Relaxed crystal structures

RbTlPb2F6 (Amm2), relaxed in r2SCAN:
{"group": "Amm2", "cell": {"a": 4.667, "b": 8.992, "c": 9.849}, "sites": [["Rb", "2a", 0, 0, 0], ["Tl", "2a", 0, 0, 0.436], ["Pb", "4e", 0.5, 0.2374, 0.7174], ["F", "2b", 0.5, 0, 0.1771], ["F", "2b", 0.5, 0, 0.8361], ["F", "4d", 0, 0.2044, 0.2457], ["F", "4e", 0.5, 0.1903, 0.4344]]}

Cs2TlInF6 (Fm-3m), relaxed in r2SCAN:
{"group": "Fm-3m", "cell": {"a": 9.457}, "sites": [["Cs", "8c", 0.25, 0.25, 0.25], ["Tl", "4b", 0.5, 0.5, 0.5], ["In", "4a", 0, 0, 0], ["F", "24e", 0.22, 0, 0]]}

Cs2TlRhF6 (Fm-3m), relaxed in r2SCAN:
{"group": "Fm-3m", "cell": {"a": 9.228}, "sites": [["Cs", "8c", 0.25, 0.25, 0.25], ["Tl", "4b", 0.5, 0.5, 0.5], ["Rh", "4a", 0, 0, 0], ["F", "24e", 0.2159, 0, 0]]}

Cs2TlIrF6 (Fm-3m), relaxed in r2SCAN:
{"group": "Fm-3m", "cell": {"a": 9.285}, "sites": [["Cs", "8c", 0.25, 0.25, 0.25], ["Tl", "4b", 0.5, 0.5, 0.5], ["Ir", "4a", 0, 0, 0], ["F", "24e", 0.2175, 0, 0]]}

Cs2TlAgF6 (Fm-3m), relaxed in r2SCAN:
{"group": "Fm-3m", "cell": {"a": 9.159}, "sites": [["Cs", "8c", 0.25, 0.25, 0.25], ["Ag", "4b", 0.5, 0.5, 0.5], ["Tl", "4a", 0, 0, 0], ["F", "24e", 0.2384, 0, 0]]}

TlAg2RhF6 (R3), relaxed in r2SCAN:
{"group": "R3", "cell": {"a": 6.247, "c": 13.246}, "sites": [["Rh", "3a", 0, 0, 0], ["Ag", "3a", 0, 0, 0.5029], ["Ag", "3a", 0, 0, 0.7488], ["Tl", "3a", 0, 0, 0.2622], ["F", "9b", 0.0322, 0.2787, 0.0853], ["F", "9b", 0.9428, 0.7196, 0.9119]]}

Na2TlIrF6 (R3), relaxed in r2SCAN:
{"group": "R3", "cell": {"a": 5.937, "c": 14.398}, "sites": [["Ir", "3a", 0, 0, 0], ["Na", "3a", 0, 0, 0.4982], ["Na", "3a", 0, 0, 0.7821], ["Tl", "3a", 0, 0, 0.2528], ["F", "9b", 0.0626, 0.3006, 0.0835], ["F", "9b", 0.9052, 0.7013, 0.9122]]}

TlAg2RhF6 (R-3), relaxed in r2SCAN:
{"group": "R-3", "cell": {"a": 6.314, "c": 13.583}, "sites": [["Tl", "3a", 0, 0, 0], ["Ag", "6c", 0, 0, 0.2551], ["Rh", "3b", 0, 0, 0.5], ["F", "18f", 0.0089, 0.2648, 0.4185]]}

Na2TlAgF6 (R3), relaxed in r2SCAN:
{"group": "R3", "cell": {"a": 5.866, "c": 14.8}, "sites": [["Tl", "3a", 0, 0, 0], ["Ag", "3a", 0, 0, 0.2684], ["Na", "3a", 0, 0, 0.4966], ["Na", "3a", 0, 0, 0.7847], ["F", "9b", 0.0368, 0.3399, 0.0688], ["F", "9b", 0.9631, 0.7019, 0.9016]]}

TlHg2RhF6 (P-1), relaxed in r2SCAN:
{"group": "P-1", "cell": {"a": 5.632, "b": 5.67, "c": 6.338, "alpha": 77.88, "beta": 118.89, "gamma": 83.19}, "sites": [["Rh", "1a", 0, 0, 0], ["Tl", "1e", 0.5, 0.5, 0], ["Hg", "2i", 0.8591, -0.3531, 0.5558], ["F", "2i", 0.848, 0.0236, 0.2205], ["F", "2i", 0.3273, 0.7219, 0.2751], ["F", "2i", 0.2219, 0.2253, 0.1635]]}

Na2TlIrF6 (R3), relaxed in r2SCANh:
{"group": "R3", "cell": {"a": 5.928, "c": 14.38}, "sites": [["Ir", "3a", 0, 0, 0], ["Na", "3a", 0, 0, 0.4982], ["Na", "3a", 0, 0, 0.7822], ["Tl", "3a", 0, 0, 0.2524], ["F", "9b", 0.0628, 0.3005, 0.0832], ["F", "9b", 0.9052, 0.7016, 0.9125]]}

K2TlAgF6 (R3), relaxed in r2SCAN:
{"group": "R3", "cell": {"a": 6.205, "c": 16.444}, "sites": [["Tl", "3a", 0, 0, 0], ["Ag", "3a", 0, 0, 0.2966], ["K", "3a", 0, 0, 0.5104], ["K", "3a", 0, 0, 0.7846], ["F", "9b", 0.0595, 0.3249, 0.0673], ["F", "9b", 1.002, 0.7266, 0.9159]]}
